Relaxed structures: Fm-3m Cu(111) on Pm-3m LaCd(110)

15 cells of Cu(111) on 4 of LaCd(110), with [10-1] along [001]; the film is strained by +3.1% and +1.1% in the plane and −1.3% along its normal. The learned potential PET-MAD placed the film on the substrate, for up to three pairs of terminations. DFT then relaxed up to 6 Å on each side of the interface, with the rest of the substrate held and the rest of the film rigid, and the same atoms of each slab alone.

The interface (Cd20Cu90La20), relaxed in r2SCAN+rVV10:
130
Lattice="-7.8105 0 0 -3.9053 -11.0457 0 0 0 38.4" pbc="T T F"
La -7.812 -5.526 7.46
La -3.907 -5.526 7.46
La -3.907 -0.004 7.46
La -0.002 -0.004 7.46
Cd -9.76 -8.285 7.627
Cd -5.855 -8.285 7.627
Cd -5.855 -2.762 7.627
Cd -1.95 -2.762 7.627
Cd -9.76 -11.043 10.11
Cd -5.855 -11.043 10.11
Cd -9.76 -5.52 10.11
Cd -5.855 -5.52 10.11
La -7.813 -8.286 10.302
La -3.908 -8.286 10.302
La -7.813 -2.763 10.302
La -3.908 -2.763 10.302
Cd -9.763 -8.284 12.982
Cd -5.858 -8.284 12.982
La -7.811 -5.523 12.982
La -3.905 -5.523 12.982
Cd -5.858 -2.761 12.982
Cd -1.953 -2.761 12.982
La -3.905 0 12.982
La 0 0 12.982
Cd -5.843 -5.518 15.644
Cd -1.974 -5.518 15.648
Cd -9.718 -11.04 15.653
La -7.814 -2.759 15.723
Cd -2.002 -0.002 15.657
La -7.814 -8.284 15.826
La -3.906 -8.284 15.762
La -3.91 -2.763 15.835
La -7.809 -5.664 18.403
La -0.005 -0.003 18.387
La -3.917 -5.414 18.465
La -3.911 -0.06 18.545
Cd -9.905 -8.273 18.608
Cd -5.721 -8.28 18.612
Cd -6.112 -2.832 18.587
Cd -1.719 -2.829 18.581
Cu -3.924 -9.063 20.828
Cu -7.827 -2.452 20.81
Cu -9.118 -9.155 20.947
Cu -6.541 -9.153 20.944
Cu -5.247 -6.86 20.889
Cu -2.602 -6.866 20.896
Cu -9.175 -4.66 20.894
Cu -6.477 -4.652 20.89
Cu -6.466 -0.264 20.947
Cu -1.377 -0.27 20.94
Cu -7.836 -6.965 20.961
Cu -5.181 -2.441 20.965
Cu -2.659 -2.446 20.962
Cu -3.919 -4.615 21.097
Cu -3.923 -0.28 21.209
Cu -3.919 -10.575 22.93
Cu -9.121 -6.183 22.949
Cu -6.529 -6.181 22.942
Cu -7.822 -3.968 22.917
Cu -6.488 -10.579 23.05
Cu -10.438 -8.384 22.956
Cu -7.823 -8.418 22.989
Cu -5.207 -8.38 22.954
Cu -3.922 -6.204 22.964
Cu -5.248 -3.964 23.024
Cu -2.585 -3.966 23.023
Cu -6.544 -1.768 22.956
Cu -1.29 -1.766 22.955
Cu -9.156 -10.582 23.056
Cu -3.918 -1.817 23.054
Cu -10.446 -9.892 25.01
Cu -7.822 -9.902 25.033
Cu -5.204 -9.891 25.009
Cu -9.123 -7.691 24.989
Cu -6.522 -7.691 24.987
Cu -3.917 -7.69 24.999
Cu -7.825 -5.482 24.982
Cu -5.229 -5.496 24.992
Cu -2.611 -5.495 24.994
Cu -6.542 -3.275 25
Cu -3.915 -3.294 25.036
Cu -1.295 -3.272 25.001
Cu -7.823 -1.051 24.988
Cu -5.232 -1.072 25.011
Cu -2.603 -1.069 25.011
Cu -9.117 -9.201 27.026
Cu -6.514 -9.201 27.026
Cu -3.91 -9.201 27.026
Cu -7.815 -6.992 27.026
Cu -5.212 -6.992 27.026
Cu -2.608 -6.992 27.026
Cu -9.117 -4.782 27.026
Cu -6.514 -4.782 27.026
Cu -3.91 -4.782 27.026
Cu -7.815 -2.573 27.026
Cu -5.212 -2.573 27.026
Cu -2.608 -2.573 27.026
Cu -6.514 -0.364 27.026
Cu -3.91 -0.364 27.026
Cu -1.306 -0.364 27.026
Cu -9.12 -10.694 29.032
Cu -6.516 -10.694 29.032
Cu -3.913 -10.694 29.032
Cu -10.421 -8.485 29.032
Cu -7.818 -8.485 29.032
Cu -5.215 -8.485 29.032
Cu -9.12 -6.276 29.032
Cu -6.516 -6.276 29.032
Cu -3.913 -6.276 29.032
Cu -7.818 -4.066 29.032
Cu -5.215 -4.066 29.032
Cu -2.611 -4.066 29.032
Cu -6.516 -1.857 29.032
Cu -3.913 -1.857 29.032
Cu -1.309 -1.857 29.032
Cu -10.42 -9.971 31.027
Cu -7.817 -9.971 31.027
Cu -5.213 -9.971 31.027
Cu -9.119 -7.762 31.027
Cu -6.515 -7.762 31.027
Cu -3.912 -7.762 31.027
Cu -7.817 -5.553 31.027
Cu -5.213 -5.553 31.027
Cu -2.61 -5.553 31.027
Cu -6.515 -3.344 31.027
Cu -3.912 -3.344 31.027
Cu -1.308 -3.344 31.027
Cu -7.817 -1.135 31.027
Cu -5.213 -1.135 31.027
Cu -2.61 -1.135 31.027

The strained slab of Fm-3m Cu(111) alone (Cu90), relaxed in r2SCAN+rVV10:
90
Lattice="-7.8105 0 0 -3.9053 -11.0457 0 0 0 23.04" pbc="T T F"
Cu -9.126 -9.11 6.49
Cu -6.521 -9.111 6.49
Cu -3.918 -9.111 6.49
Cu -7.824 -6.902 6.49
Cu -5.219 -6.902 6.49
Cu -2.615 -6.902 6.49
Cu -9.123 -4.691 6.49
Cu -6.519 -4.693 6.49
Cu -3.917 -4.693 6.49
Cu -7.823 -2.484 6.49
Cu -5.219 -2.483 6.49
Cu -2.616 -2.483 6.49
Cu -6.521 -0.274 6.49
Cu -3.919 -0.274 6.49
Cu -1.314 -0.275 6.49
Cu -9.129 -10.604 8.487
Cu -6.526 -10.606 8.486
Cu -3.922 -10.605 8.486
Cu -10.431 -8.396 8.486
Cu -7.826 -8.396 8.486
Cu -5.224 -8.396 8.486
Cu -9.129 -6.186 8.486
Cu -6.526 -6.187 8.486
Cu -3.922 -6.187 8.486
Cu -7.825 -3.978 8.486
Cu -5.222 -3.977 8.486
Cu -2.619 -3.978 8.486
Cu -6.524 -1.768 8.486
Cu -3.921 -1.768 8.486
Cu -1.317 -1.769 8.486
Cu -10.436 -9.898 10.507
Cu -7.832 -9.898 10.508
Cu -5.229 -9.898 10.507
Cu -9.133 -7.689 10.507
Cu -6.53 -7.689 10.507
Cu -3.927 -7.689 10.508
Cu -7.833 -5.48 10.508
Cu -5.229 -5.48 10.507
Cu -2.625 -5.48 10.507
Cu -6.53 -3.27 10.508
Cu -3.926 -3.271 10.508
Cu -1.323 -3.271 10.507
Cu -7.832 -1.062 10.507
Cu -5.228 -1.061 10.507
Cu -2.625 -1.062 10.507
Cu -9.129 -9.189 12.524
Cu -6.525 -9.189 12.524
Cu -3.922 -9.189 12.524
Cu -7.827 -6.98 12.524
Cu -5.224 -6.98 12.524
Cu -2.62 -6.98 12.524
Cu -9.129 -4.771 12.524
Cu -6.525 -4.771 12.524
Cu -3.922 -4.771 12.524
Cu -7.827 -2.562 12.524
Cu -5.224 -2.562 12.524
Cu -2.62 -2.562 12.524
Cu -6.525 -0.353 12.524
Cu -3.922 -0.353 12.524
Cu -1.318 -0.353 12.524
Cu -9.132 -10.682 14.53
Cu -6.528 -10.682 14.53
Cu -3.925 -10.682 14.53
Cu -10.433 -8.473 14.53
Cu -7.83 -8.473 14.53
Cu -5.226 -8.473 14.53
Cu -9.132 -6.264 14.53
Cu -6.528 -6.264 14.53
Cu -3.925 -6.264 14.53
Cu -7.83 -4.055 14.53
Cu -5.226 -4.055 14.53
Cu -2.623 -4.055 14.53
Cu -6.528 -1.846 14.53
Cu -3.925 -1.846 14.53
Cu -1.321 -1.846 14.53
Cu -10.432 -9.96 16.525
Cu -7.829 -9.96 16.525
Cu -5.225 -9.96 16.525
Cu -9.131 -7.751 16.525
Cu -6.527 -7.751 16.525
Cu -3.924 -7.751 16.525
Cu -7.829 -5.542 16.525
Cu -5.225 -5.542 16.525
Cu -2.622 -5.542 16.525
Cu -6.527 -3.332 16.525
Cu -3.924 -3.332 16.525
Cu -1.32 -3.332 16.525
Cu -7.829 -1.123 16.525
Cu -5.225 -1.123 16.525
Cu -2.622 -1.123 16.525
